Relaxed structures from a DFT study of these cases:
- a 2-atom Co cluster on bare TaC(100)
- a single Co adatom on bare TaC(100)
- a 3-atom Co cluster on bare TaC(100)
- a 4-atom Co cluster on bare TaC(100)
- a 5-atom Co cluster on bare TaC(100)
- a 6-atom Co cluster on bare TaC(100)

They can include metastable forms and reference structures, such as a clean host or a free molecule. Learned potentials proposed many of the starting structures, and made any amorphous part.

A slab (C52Co5Ta52, net moment 9.7 μB), relaxed in r2SCAN+rVV10 with the first 52 atoms held:
109
Lattice="11.3545 0 0 0 11.3545 0 0 0 25.2" pbc="T T F"
C 0 0 2
Ta 2.184 0.437 2
C 4.367 0.873 2
Ta 6.551 1.31 2
C 8.734 1.747 2
Ta 10.918 2.184 2
C 1.747 2.62 2
Ta 3.93 3.057 2
C 6.114 3.494 2
Ta 8.298 3.93 2
C 10.481 4.367 2
Ta 1.31 4.804 2
C 3.494 5.24 2
Ta 5.677 5.677 2
C 7.861 6.114 2
Ta 10.044 6.551 2
C 0.873 6.987 2
Ta 3.057 7.424 2
C 5.24 7.861 2
Ta 7.424 8.298 2
C 9.608 8.734 2
Ta 0.437 9.171 2
C 2.62 9.608 2
Ta 4.804 10.044 2
C 6.987 10.481 2
Ta 9.171 10.918 2
Ta 0 0 4.227
C 2.184 0.437 4.227
Ta 4.367 0.873 4.227
C 6.551 1.31 4.227
Ta 8.734 1.747 4.227
C 10.918 2.184 4.227
Ta 1.747 2.62 4.227
C 3.93 3.057 4.227
Ta 6.114 3.494 4.227
C 8.298 3.93 4.227
Ta 10.481 4.367 4.227
C 1.31 4.804 4.227
Ta 3.494 5.24 4.227
C 5.677 5.677 4.227
Ta 7.861 6.114 4.227
C 10.044 6.551 4.227
Ta 0.873 6.987 4.227
C 3.057 7.424 4.227
Ta 5.24 7.861 4.227
C 7.424 8.298 4.227
Ta 9.608 8.734 4.227
C 0.437 9.171 4.227
Ta 2.62 9.608 4.227
C 4.804 10.044 4.227
Ta 6.987 10.481 4.227
C 9.171 10.918 4.227
Ta 6.54 1.313 6.385
C 1.747 2.62 6.424
Ta 8.308 3.928 6.386
Ta 5.672 5.669 6.397
Ta 10.052 6.546 6.397
Ta 3.054 7.413 6.385
Ta 7.424 8.297 6.39
Ta 0.439 9.181 6.385
Ta 4.796 10.049 6.397
Ta 9.176 10.926 6.397
Ta 2.181 0.441 6.473
C 4.371 0.867 6.502
C 8.727 1.746 6.503
Ta 10.922 2.186 6.473
Ta 3.926 3.054 6.473
C 6.121 3.494 6.503
C 10.477 4.374 6.502
Ta 1.313 4.799 6.473
C 3.5 5.244 6.502
C 7.863 6.114 6.476
C 0.873 6.994 6.503
C 5.24 7.858 6.476
C 9.607 8.737 6.476
C 2.621 9.601 6.503
C 6.985 10.481 6.476
C 11.348 11.351 6.502
Ta 7.854 6.122 8.543
Ta 5.248 7.867 8.543
Ta 9.6 8.727 8.543
Ta 6.994 10.473 8.544
C 2.186 0.407 8.619
Ta 4.4 0.849 8.639
Ta 8.709 1.738 8.588
C 10.888 2.181 8.619
Ta 1.747 2.62 8.55
C 3.96 3.059 8.619
Ta 6.139 3.502 8.588
Ta 10.448 4.392 8.639
C 1.308 4.834 8.618
Ta 3.518 5.274 8.639
Ta 0.865 7.012 8.588
Ta 2.629 9.583 8.588
Ta 11.33 11.321 8.639
C 6.552 1.303 8.734
C 8.296 3.938 8.734
C 5.686 5.683 8.726
C 10.039 6.559 8.726
C 3.064 7.426 8.734
C 7.424 8.297 8.717
C 0.43 9.169 8.734
C 4.809 10.035 8.726
C 9.162 10.912 8.726
Co 2.107 0.833 10.45
Co 11.314 2.26 10.45
Co 3.534 2.98 10.45
Co 1.387 4.408 10.45
Co 1.746 2.621 11.907

A slab (C52Co5Ta52, net moment 9.7 μB), relaxed in r2SCAN+rVV10 with the first 52 atoms held:
109
Lattice="11.3545 0 0 0 11.3545 0 0 0 25.2" pbc="T T F"
C 0 0 2
Ta 2.184 0.437 2
C 4.367 0.873 2
Ta 6.551 1.31 2
C 8.734 1.747 2
Ta 10.918 2.184 2
C 1.747 2.62 2
Ta 3.93 3.057 2
C 6.114 3.494 2
Ta 8.298 3.93 2
C 10.481 4.367 2
Ta 1.31 4.804 2
C 3.494 5.24 2
Ta 5.677 5.677 2
C 7.861 6.114 2
Ta 10.044 6.551 2
C 0.873 6.987 2
Ta 3.057 7.424 2
C 5.24 7.861 2
Ta 7.424 8.298 2
C 9.608 8.734 2
Ta 0.437 9.171 2
C 2.62 9.608 2
Ta 4.804 10.044 2
C 6.987 10.481 2
Ta 9.171 10.918 2
Ta 0 0 4.227
C 2.184 0.437 4.227
Ta 4.367 0.873 4.227
C 6.551 1.31 4.227
Ta 8.734 1.747 4.227
C 10.918 2.184 4.227
Ta 1.747 2.62 4.227
C 3.93 3.057 4.227
Ta 6.114 3.494 4.227
C 8.298 3.93 4.227
Ta 10.481 4.367 4.227
C 1.31 4.804 4.227
Ta 3.494 5.24 4.227
C 5.677 5.677 4.227
Ta 7.861 6.114 4.227
C 10.044 6.551 4.227
Ta 0.873 6.987 4.227
C 3.057 7.424 4.227
Ta 5.24 7.861 4.227
C 7.424 8.298 4.227
Ta 9.608 8.734 4.227
C 0.437 9.171 4.227
Ta 2.62 9.608 4.227
C 4.804 10.044 4.227
Ta 6.987 10.481 4.227
C 9.171 10.918 4.227
Ta 2.192 0.432 6.397
Ta 6.548 1.299 6.385
Ta 10.918 2.183 6.39
Ta 3.934 3.068 6.386
Ta 8.289 3.935 6.397
Ta 1.315 4.812 6.397
Ta 10.034 6.554 6.386
C 5.24 7.861 6.424
Ta 0.447 9.168 6.385
Ta 9.166 10.91 6.397
C 0.003 0 6.476
C 4.367 0.88 6.503
C 8.734 1.744 6.476
C 1.747 2.623 6.476
C 6.114 3.487 6.503
C 10.479 4.367 6.476
C 3.487 5.237 6.502
Ta 5.675 5.682 6.473
C 7.865 6.107 6.502
C 0.867 6.987 6.503
Ta 3.061 7.426 6.473
Ta 7.42 8.295 6.473
C 9.614 8.735 6.503
C 2.616 9.614 6.502
Ta 4.806 10.04 6.473
C 6.994 10.485 6.502
Ta 11.347 0.008 8.544
Ta 8.742 1.754 8.543
Ta 1.739 2.613 8.544
Ta 10.488 4.359 8.543
Ta 5.24 7.861 8.549
Ta 4.359 0.898 8.589
Ta 6.122 3.469 8.589
Ta 3.469 5.207 8.64
C 5.68 5.648 8.618
Ta 7.895 6.089 8.639
Ta 0.849 6.979 8.589
C 3.027 7.422 8.618
C 7.454 8.3 8.618
Ta 9.632 8.743 8.589
Ta 2.586 9.633 8.639
C 4.801 10.074 8.618
Ta 7.012 10.515 8.639
C 2.178 0.445 8.726
C 6.558 1.312 8.734
C 10.918 2.183 8.718
C 3.923 3.055 8.734
C 8.303 3.922 8.726
C 1.301 4.798 8.726
C 10.046 6.543 8.735
C 0.435 9.178 8.735
C 9.18 10.923 8.726
Co 5.6 6.073 10.45
Co 7.029 8.222 10.45
Co 3.454 7.498 10.45
Co 4.882 9.649 10.45
Co 5.241 7.861 11.906

A slab (C52Co5Ta52, net moment 5.6 μB), relaxed in RPBE with the first 52 atoms held:
109
Lattice="11.3545 0 0 0 11.3545 0 0 0 25.2" pbc="T T F"
C 0 0 2
Ta 2.184 0.437 2
C 4.367 0.873 2
Ta 6.551 1.31 2
C 8.734 1.747 2
Ta 10.918 2.184 2
C 1.747 2.62 2
Ta 3.93 3.057 2
C 6.114 3.494 2
Ta 8.298 3.93 2
C 10.481 4.367 2
Ta 1.31 4.804 2
C 3.494 5.24 2
Ta 5.677 5.677 2
C 7.861 6.114 2
Ta 10.044 6.551 2
C 0.873 6.987 2
Ta 3.057 7.424 2
C 5.24 7.861 2
Ta 7.424 8.298 2
C 9.608 8.734 2
Ta 0.437 9.171 2
C 2.62 9.608 2
Ta 4.804 10.044 2
C 6.987 10.481 2
Ta 9.171 10.918 2
Ta 0 0 4.227
C 2.184 0.437 4.227
Ta 4.367 0.873 4.227
C 6.551 1.31 4.227
Ta 8.734 1.747 4.227
C 10.918 2.184 4.227
Ta 1.747 2.62 4.227
C 3.93 3.057 4.227
Ta 6.114 3.494 4.227
C 8.298 3.93 4.227
Ta 10.481 4.367 4.227
C 1.31 4.804 4.227
Ta 3.494 5.24 4.227
C 5.677 5.677 4.227
Ta 7.861 6.114 4.227
C 10.044 6.551 4.227
Ta 0.873 6.987 4.227
C 3.057 7.424 4.227
Ta 5.24 7.861 4.227
C 7.424 8.298 4.227
Ta 9.608 8.734 4.227
C 0.437 9.171 4.227
Ta 2.62 9.608 4.227
C 4.804 10.044 4.227
Ta 6.987 10.481 4.227
C 9.171 10.918 4.227
Ta 2.188 0.444 6.419
Ta 6.539 1.314 6.425
Ta 10.922 2.197 6.42
Ta 8.297 3.941 6.432
C 3.495 5.24 6.447
Ta 7.425 8.285 6.434
Ta 0.441 9.161 6.423
Ta 4.804 10.037 6.424
Ta 9.169 10.913 6.421
C -0.001 0.001 6.497
C 4.365 0.869 6.51
C 8.73 1.745 6.5
C 1.743 2.614 6.516
Ta 3.926 3.061 6.496
C 6.118 3.488 6.522
C 10.475 4.362 6.525
Ta 1.298 4.811 6.494
Ta 5.679 5.677 6.508
C 7.866 6.114 6.526
Ta 10.059 6.539 6.508
C 0.873 6.998 6.508
Ta 3.058 7.419 6.486
C 5.248 7.866 6.527
C 9.61 8.735 6.503
C 2.621 9.614 6.511
C 6.987 10.477 6.499
Ta 4.374 0.847 8.617
Ta 8.736 1.727 8.596
C 1.31 4.781 8.636
Ta 3.492 5.236 8.609
Ta 9.587 8.776 8.606
Ta 2.618 9.648 8.616
Ta 6.99 10.489 8.597
Ta 11.348 11.349 8.59
Ta 1.72 2.555 8.66
Ta 6.162 3.446 8.661
Ta 10.45 4.311 8.705
C 5.709 5.68 8.718
Ta 7.873 6.122 8.656
Ta 0.86 7.073 8.697
Ta 5.272 7.918 8.67
C 2.177 0.432 8.807
C 6.553 1.299 8.796
C 10.907 2.173 8.795
C 3.929 3.027 8.776
C 8.293 3.912 8.795
C 10.03 6.577 8.818
C 3.053 7.46 8.755
C 7.43 8.309 8.802
C 0.436 9.196 8.781
C 4.81 10.049 8.805
C 9.17 10.924 8.792
Co 3.7 3.69 10.546
Co 1.525 4.983 10.461
Co 5.152 5.599 10.483
Co 10.722 6.088 10.533
Co 3.081 6.806 10.552

A slab (C52Co5Ta52, net moment 5.6 μB), relaxed in RPBE with the first 52 atoms held:
109
Lattice="11.3545 0 0 0 11.3545 0 0 0 25.2" pbc="T T F"
C 0 0 2
Ta 2.184 0.437 2
C 4.367 0.873 2
Ta 6.551 1.31 2
C 8.734 1.747 2
Ta 10.918 2.184 2
C 1.747 2.62 2
Ta 3.93 3.057 2
C 6.114 3.494 2
Ta 8.298 3.93 2
C 10.481 4.367 2
Ta 1.31 4.804 2
C 3.494 5.24 2
Ta 5.677 5.677 2
C 7.861 6.114 2
Ta 10.044 6.551 2
C 0.873 6.987 2
Ta 3.057 7.424 2
C 5.24 7.861 2
Ta 7.424 8.298 2
C 9.608 8.734 2
Ta 0.437 9.171 2
C 2.62 9.608 2
Ta 4.804 10.044 2
C 6.987 10.481 2
Ta 9.171 10.918 2
Ta 0 0 4.227
C 2.184 0.437 4.227
Ta 4.367 0.873 4.227
C 6.551 1.31 4.227
Ta 8.734 1.747 4.227
C 10.918 2.184 4.227
Ta 1.747 2.62 4.227
C 3.93 3.057 4.227
Ta 6.114 3.494 4.227
C 8.298 3.93 4.227
Ta 10.481 4.367 4.227
C 1.31 4.804 4.227
Ta 3.494 5.24 4.227
C 5.677 5.677 4.227
Ta 7.861 6.114 4.227
C 10.044 6.551 4.227
Ta 0.873 6.987 4.227
C 3.057 7.424 4.227
Ta 5.24 7.861 4.227
C 7.424 8.298 4.227
Ta 9.608 8.734 4.227
C 0.437 9.171 4.227
Ta 2.62 9.608 4.227
C 4.804 10.044 4.227
Ta 6.987 10.481 4.227
C 9.171 10.918 4.227
Ta 6.542 1.313 6.424
Ta 8.306 3.928 6.424
Ta 5.673 5.67 6.43
Ta 10.052 6.547 6.43
Ta 3.054 7.415 6.424
Ta 7.424 8.297 6.425
Ta 0.439 9.18 6.424
Ta 4.796 10.048 6.43
Ta 9.175 10.925 6.43
Ta 2.182 0.438 6.507
C 4.372 0.867 6.524
C 8.727 1.746 6.523
Ta 10.919 2.185 6.507
C 1.747 2.62 6.464
Ta 3.93 3.055 6.507
C 6.121 3.494 6.523
C 10.476 4.374 6.524
Ta 1.312 4.803 6.507
C 3.5 5.245 6.524
C 7.863 6.115 6.501
C 0.873 6.994 6.523
C 5.241 7.859 6.501
C 9.607 8.736 6.501
C 2.621 9.601 6.523
C 6.985 10.48 6.501
C 11.348 11.35 6.524
Ta 8.704 1.738 8.638
Ta 1.747 2.62 8.645
Ta 6.144 3.502 8.638
Ta 7.852 6.124 8.599
Ta 0.865 7.018 8.638
Ta 5.251 7.87 8.599
Ta 9.597 8.726 8.599
Ta 2.629 9.577 8.638
Ta 6.996 10.471 8.599
C 2.187 0.405 8.686
Ta 4.415 0.837 8.685
C 10.886 2.18 8.686
C 3.962 3.06 8.686
Ta 10.433 4.403 8.684
C 1.307 4.835 8.686
Ta 3.53 5.288 8.684
Ta 11.318 11.306 8.684
C 6.553 1.303 8.804
C 8.295 3.937 8.804
C 5.689 5.683 8.797
C 10.039 6.562 8.797
C 3.064 7.426 8.804
C 7.424 8.298 8.79
C 0.43 9.169 8.804
C 4.809 10.033 8.797
C 9.159 10.912 8.797
Co 2.097 0.88 10.503
Co 0.007 2.27 10.502
Co 3.487 2.97 10.503
Co 1.397 4.36 10.503
Co 1.747 2.62 12.025

A slab (C52Co6Ta52, net moment 10.7 μB), relaxed in r2SCAN+rVV10 with the first 52 atoms held:
110
Lattice="11.3545 0 0 0 11.3545 0 0 0 25.2" pbc="T T F"
C 0 0 2
Ta 2.184 0.437 2
C 4.367 0.873 2
Ta 6.551 1.31 2
C 8.734 1.747 2
Ta 10.918 2.184 2
C 1.747 2.62 2
Ta 3.93 3.057 2
C 6.114 3.494 2
Ta 8.298 3.93 2
C 10.481 4.367 2
Ta 1.31 4.804 2
C 3.494 5.24 2
Ta 5.677 5.677 2
C 7.861 6.114 2
Ta 10.044 6.551 2
C 0.873 6.987 2
Ta 3.057 7.424 2
C 5.24 7.861 2
Ta 7.424 8.298 2
C 9.608 8.734 2
Ta 0.437 9.171 2
C 2.62 9.608 2
Ta 4.804 10.044 2
C 6.987 10.481 2
Ta 9.171 10.918 2
Ta 0 0 4.227
C 2.184 0.437 4.227
Ta 4.367 0.873 4.227
C 6.551 1.31 4.227
Ta 8.734 1.747 4.227
C 10.918 2.184 4.227
Ta 1.747 2.62 4.227
C 3.93 3.057 4.227
Ta 6.114 3.494 4.227
C 8.298 3.93 4.227
Ta 10.481 4.367 4.227
C 1.31 4.804 4.227
Ta 3.494 5.24 4.227
C 5.677 5.677 4.227
Ta 7.861 6.114 4.227
C 10.044 6.551 4.227
Ta 0.873 6.987 4.227
C 3.057 7.424 4.227
Ta 5.24 7.861 4.227
C 7.424 8.298 4.227
Ta 9.608 8.734 4.227
C 0.437 9.171 4.227
Ta 2.62 9.608 4.227
C 4.804 10.044 4.227
Ta 6.987 10.481 4.227
C 9.171 10.918 4.227
Ta 2.184 0.45 6.387
Ta 6.544 1.313 6.389
Ta 10.935 2.207 6.436
Ta 3.919 3.067 6.448
Ta 8.297 3.935 6.394
C 3.492 5.239 6.404
Ta 10.069 6.54 6.436
Ta 3.056 7.411 6.449
Ta 7.423 8.29 6.395
Ta 0.441 9.165 6.392
Ta 4.806 10.03 6.388
Ta 9.173 10.921 6.392
C 0 0.004 6.477
C 4.365 0.868 6.48
C 8.732 1.748 6.477
C 1.747 2.613 6.476
C 6.118 3.488 6.49
C 10.474 4.369 6.452
Ta 1.299 4.802 6.465
Ta 5.677 5.68 6.458
C 7.866 6.115 6.497
C 0.876 7 6.474
C 5.248 7.864 6.496
C 9.612 8.736 6.479
C 2.622 9.612 6.48
C 6.99 10.477 6.469
Ta 8.717 1.723 8.546
C 1.328 4.81 8.547
Ta 3.504 5.24 8.531
Ta 9.592 8.762 8.545
Ta 6.993 10.483 8.536
Ta 11.351 11.33 8.542
Ta 4.388 0.841 8.55
Ta 1.771 2.555 8.632
Ta 6.148 3.461 8.598
Ta 10.4 4.348 8.602
C 5.723 5.683 8.644
Ta 7.862 6.127 8.582
Ta 0.871 7.062 8.63
Ta 5.262 7.904 8.61
Ta 2.622 9.645 8.55
C 2.187 0.425 8.707
C 6.555 1.3 8.718
C 3.929 3.015 8.697
C 8.283 3.917 8.701
C 3.049 7.46 8.694
C 7.43 8.312 8.711
C 0.436 9.192 8.71
C 4.812 10.045 8.719
C 9.169 10.916 8.708
C 10.905 2.172 8.805
C 10.039 6.567 8.806
Co 1.618 4.878 10.384
Co 5.222 5.594 10.443
Co 0.071 3.111 10.549
Co 3.67 3.654 10.504
Co 10.853 5.892 10.545
Co 3.051 6.785 10.5

A slab (C52Co6Ta52, net moment 10.4 μB), relaxed in r2SCAN+rVV10 with the first 52 atoms held:
110
Lattice="11.3545 0 0 0 11.3545 0 0 0 25.2" pbc="T T F"
C 0 0 2
Ta 2.184 0.437 2
C 4.367 0.873 2
Ta 6.551 1.31 2
C 8.734 1.747 2
Ta 10.918 2.184 2
C 1.747 2.62 2
Ta 3.93 3.057 2
C 6.114 3.494 2
Ta 8.298 3.93 2
C 10.481 4.367 2
Ta 1.31 4.804 2
C 3.494 5.24 2
Ta 5.677 5.677 2
C 7.861 6.114 2
Ta 10.044 6.551 2
C 0.873 6.987 2
Ta 3.057 7.424 2
C 5.24 7.861 2
Ta 7.424 8.298 2
C 9.608 8.734 2
Ta 0.437 9.171 2
C 2.62 9.608 2
Ta 4.804 10.044 2
C 6.987 10.481 2
Ta 9.171 10.918 2
Ta 0 0 4.227
C 2.184 0.437 4.227
Ta 4.367 0.873 4.227
C 6.551 1.31 4.227
Ta 8.734 1.747 4.227
C 10.918 2.184 4.227
Ta 1.747 2.62 4.227
C 3.93 3.057 4.227
Ta 6.114 3.494 4.227
C 8.298 3.93 4.227
Ta 10.481 4.367 4.227
C 1.31 4.804 4.227
Ta 3.494 5.24 4.227
C 5.677 5.677 4.227
Ta 7.861 6.114 4.227
C 10.044 6.551 4.227
Ta 0.873 6.987 4.227
C 3.057 7.424 4.227
Ta 5.24 7.861 4.227
C 7.424 8.298 4.227
Ta 9.608 8.734 4.227
C 0.437 9.171 4.227
Ta 2.62 9.608 4.227
C 4.804 10.044 4.227
Ta 6.987 10.481 4.227
C 9.171 10.918 4.227
Ta 6.535 1.309 6.384
C 1.745 2.622 6.409
Ta 8.31 3.93 6.384
Ta 5.671 5.672 6.391
Ta 10.069 6.533 6.437
Ta 3.045 7.399 6.433
Ta 7.426 8.296 6.39
Ta 0.443 9.174 6.393
Ta 4.793 10.043 6.396
Ta 9.178 10.925 6.388
Ta 2.184 0.436 6.467
C 4.369 0.865 6.501
C 8.726 1.748 6.486
Ta 10.93 2.196 6.459
Ta 3.915 3.057 6.461
C 6.119 3.493 6.486
C 10.476 4.366 6.478
Ta 1.31 4.813 6.476
C 3.504 5.237 6.479
C 7.863 6.113 6.484
C 0.874 6.993 6.456
C 5.242 7.857 6.484
C 9.609 8.736 6.482
C 2.622 9.602 6.502
C 6.984 10.48 6.474
C 11.35 11.351 6.495
Ta 1.747 2.606 8.54
Ta 7.836 6.119 8.55
Ta 6.99 10.478 8.541
Ta 4.412 0.851 8.619
Ta 8.702 1.724 8.561
Ta 6.149 3.49 8.561
Ta 10.411 4.346 8.641
C 1.316 4.785 8.554
Ta 3.569 5.247 8.641
Ta 0.854 7.074 8.608
Ta 5.269 7.88 8.552
Ta 9.58 8.751 8.552
Ta 2.638 9.606 8.592
Ta 11.32 11.319 8.609
C 2.188 0.392 8.653
C 6.551 1.303 8.734
C 10.876 2.186 8.696
C 3.965 3.065 8.693
C 8.286 3.929 8.72
C 5.698 5.678 8.721
C 7.422 8.299 8.723
C 0.425 9.186 8.712
C 4.816 10.037 8.724
C 9.161 10.914 8.732
C 10.034 6.566 8.82
C 3.072 7.43 8.828
Co 1.385 4.475 10.385
Co 2.099 0.894 10.452
Co 0.136 2.432 10.5
Co 3.316 3.064 10.495
Co 10.978 6.034 10.559
Co 2.393 6.602 10.559

A slab (C52Co6Ta52, net moment 10.7 μB), relaxed in r2SCAN+rVV10 with the first 52 atoms held:
110
Lattice="11.3545 0 0 0 11.3545 0 0 0 25.2" pbc="T T F"
C 0 0 2
Ta 2.184 0.437 2
C 4.367 0.873 2
Ta 6.551 1.31 2
C 8.734 1.747 2
Ta 10.918 2.184 2
C 1.747 2.62 2
Ta 3.93 3.057 2
C 6.114 3.494 2
Ta 8.298 3.93 2
C 10.481 4.367 2
Ta 1.31 4.804 2
C 3.494 5.24 2
Ta 5.677 5.677 2
C 7.861 6.114 2
Ta 10.044 6.551 2
C 0.873 6.987 2
Ta 3.057 7.424 2
C 5.24 7.861 2
Ta 7.424 8.298 2
C 9.608 8.734 2
Ta 0.437 9.171 2
C 2.62 9.608 2
Ta 4.804 10.044 2
C 6.987 10.481 2
Ta 9.171 10.918 2
Ta 0 0 4.227
C 2.184 0.437 4.227
Ta 4.367 0.873 4.227
C 6.551 1.31 4.227
Ta 8.734 1.747 4.227
C 10.918 2.184 4.227
Ta 1.747 2.62 4.227
C 3.93 3.057 4.227
Ta 6.114 3.494 4.227
C 8.298 3.93 4.227
Ta 10.481 4.367 4.227
C 1.31 4.804 4.227
Ta 3.494 5.24 4.227
C 5.677 5.677 4.227
Ta 7.861 6.114 4.227
C 10.044 6.551 4.227
Ta 0.873 6.987 4.227
C 3.057 7.424 4.227
Ta 5.24 7.861 4.227
C 7.424 8.298 4.227
Ta 9.608 8.734 4.227
C 0.437 9.171 4.227
Ta 2.62 9.608 4.227
C 4.804 10.044 4.227
Ta 6.987 10.481 4.227
C 9.171 10.918 4.227
Ta 2.177 0.427 6.381
Ta 6.556 1.315 6.388
Ta 10.916 2.195 6.383
Ta 3.925 3.069 6.391
Ta 8.297 3.945 6.398
C 0.874 6.989 6.423
Ta 7.424 8.286 6.396
Ta 4.803 10.026 6.387
Ta 9.184 10.909 6.392
C 0 0.007 6.499
C 4.369 0.872 6.472
C 8.736 1.751 6.475
C 1.746 2.612 6.49
C 6.112 3.494 6.478
C 10.472 4.366 6.506
Ta 1.309 4.814 6.461
C 3.492 5.231 6.472
Ta 5.659 5.695 6.459
C 7.854 6.114 6.516
Ta 10.041 6.554 6.476
Ta 3.07 7.415 6.476
C 5.245 7.865 6.498
C 9.602 8.738 6.502
Ta 0.439 9.166 6.465
C 2.628 9.615 6.495
C 6.993 10.481 6.476
Ta 4.374 0.88 8.535
Ta 8.738 1.742 8.543
Ta 6.134 3.452 8.548
Ta 6.993 10.502 8.542
Ta 11.343 0.02 8.585
Ta 1.748 2.578 8.569
Ta 10.464 4.338 8.637
C 1.315 4.767 8.627
Ta 3.495 5.16 8.641
Ta 7.852 6.106 8.613
Ta 0.878 6.999 8.552
C 3.052 7.445 8.584
Ta 5.262 7.921 8.65
Ta 9.579 8.757 8.637
C 0.443 9.202 8.614
Ta 2.642 9.664 8.624
C 2.194 0.441 8.731
C 6.554 1.305 8.724
C 10.913 2.181 8.733
C 3.933 3.034 8.709
C 8.295 3.918 8.725
C 10.013 6.547 8.65
C 7.424 8.317 8.723
C 4.814 10.056 8.722
C 9.169 10.927 8.725
C 5.687 5.648 8.781
Co 1.34 5.271 10.449
Co 2.79 7.255 10.422
Co 0.552 8.785 10.447
Co 4.924 6.176 10.498
Co 10.51 6.637 10.473
Co 0.987 7.051 11.885

A slab (C52Co6Ta52, net moment 11 μB), relaxed in r2SCAN+rVV10 with the first 52 atoms held:
110
Lattice="11.3545 0 0 0 11.3545 0 0 0 25.2" pbc="T T F"
C 0 0 2
Ta 2.184 0.437 2
C 4.367 0.873 2
Ta 6.551 1.31 2
C 8.734 1.747 2
Ta 10.918 2.184 2
C 1.747 2.62 2
Ta 3.93 3.057 2
C 6.114 3.494 2
Ta 8.298 3.93 2
C 10.481 4.367 2
Ta 1.31 4.804 2
C 3.494 5.24 2
Ta 5.677 5.677 2
C 7.861 6.114 2
Ta 10.044 6.551 2
C 0.873 6.987 2
Ta 3.057 7.424 2
C 5.24 7.861 2
Ta 7.424 8.298 2
C 9.608 8.734 2
Ta 0.437 9.171 2
C 2.62 9.608 2
Ta 4.804 10.044 2
C 6.987 10.481 2
Ta 9.171 10.918 2
Ta 0 0 4.227
C 2.184 0.437 4.227
Ta 4.367 0.873 4.227
C 6.551 1.31 4.227
Ta 8.734 1.747 4.227
C 10.918 2.184 4.227
Ta 1.747 2.62 4.227
C 3.93 3.057 4.227
Ta 6.114 3.494 4.227
C 8.298 3.93 4.227
Ta 10.481 4.367 4.227
C 1.31 4.804 4.227
Ta 3.494 5.24 4.227
C 5.677 5.677 4.227
Ta 7.861 6.114 4.227
C 10.044 6.551 4.227
Ta 0.873 6.987 4.227
C 3.057 7.424 4.227
Ta 5.24 7.861 4.227
C 7.424 8.298 4.227
Ta 9.608 8.734 4.227
C 0.437 9.171 4.227
Ta 2.62 9.608 4.227
C 4.804 10.044 4.227
Ta 6.987 10.481 4.227
C 9.171 10.918 4.227
Ta 2.181 0.427 6.386
Ta 6.549 1.31 6.389
Ta 10.921 2.2 6.398
Ta 3.919 3.063 6.401
Ta 8.31 3.942 6.407
Ta 5.67 5.68 6.386
C 0.874 6.988 6.417
Ta 7.438 8.293 6.392
Ta 4.799 10.038 6.396
Ta 9.177 10.915 6.395
C 11.353 0.009 6.501
C 4.366 0.872 6.476
C 8.733 1.75 6.479
C 1.746 2.614 6.499
C 6.112 3.493 6.476
C 10.477 4.366 6.493
Ta 1.3 4.81 6.472
C 3.498 5.235 6.501
C 7.856 6.114 6.499
Ta 10.053 6.548 6.471
Ta 3.056 7.42 6.472
C 5.248 7.861 6.501
C 9.605 8.741 6.502
Ta 0.435 9.169 6.471
C 2.626 9.611 6.502
C 6.99 10.48 6.476
Ta 4.375 0.878 8.545
Ta 8.723 1.735 8.548
Ta 6.12 3.484 8.545
Ta 0.882 6.999 8.54
Ta 6.979 10.486 8.545
Ta 11.346 0.025 8.586
Ta 1.759 2.593 8.588
C 1.312 4.781 8.61
Ta 3.536 5.213 8.643
Ta 7.831 6.108 8.586
C 10.021 6.548 8.611
C 3.089 7.428 8.632
Ta 5.265 7.871 8.585
Ta 9.572 8.765 8.647
C 0.436 9.202 8.63
Ta 2.645 9.645 8.636
C 2.189 0.441 8.74
C 6.548 1.31 8.719
C 10.908 2.177 8.729
C 3.935 3.049 8.728
C 8.284 3.922 8.726
Ta 10.445 4.314 8.68
C 5.681 5.67 8.734
C 7.424 8.305 8.734
C 4.814 10.049 8.731
C 9.164 10.926 8.727
Co 1.238 5.223 10.43
Co 10.456 6.659 10.435
Co 2.648 7.318 10.459
Co 0.496 8.753 10.459
Co 10.687 4.684 11.541
Co 0.823 6.924 11.93
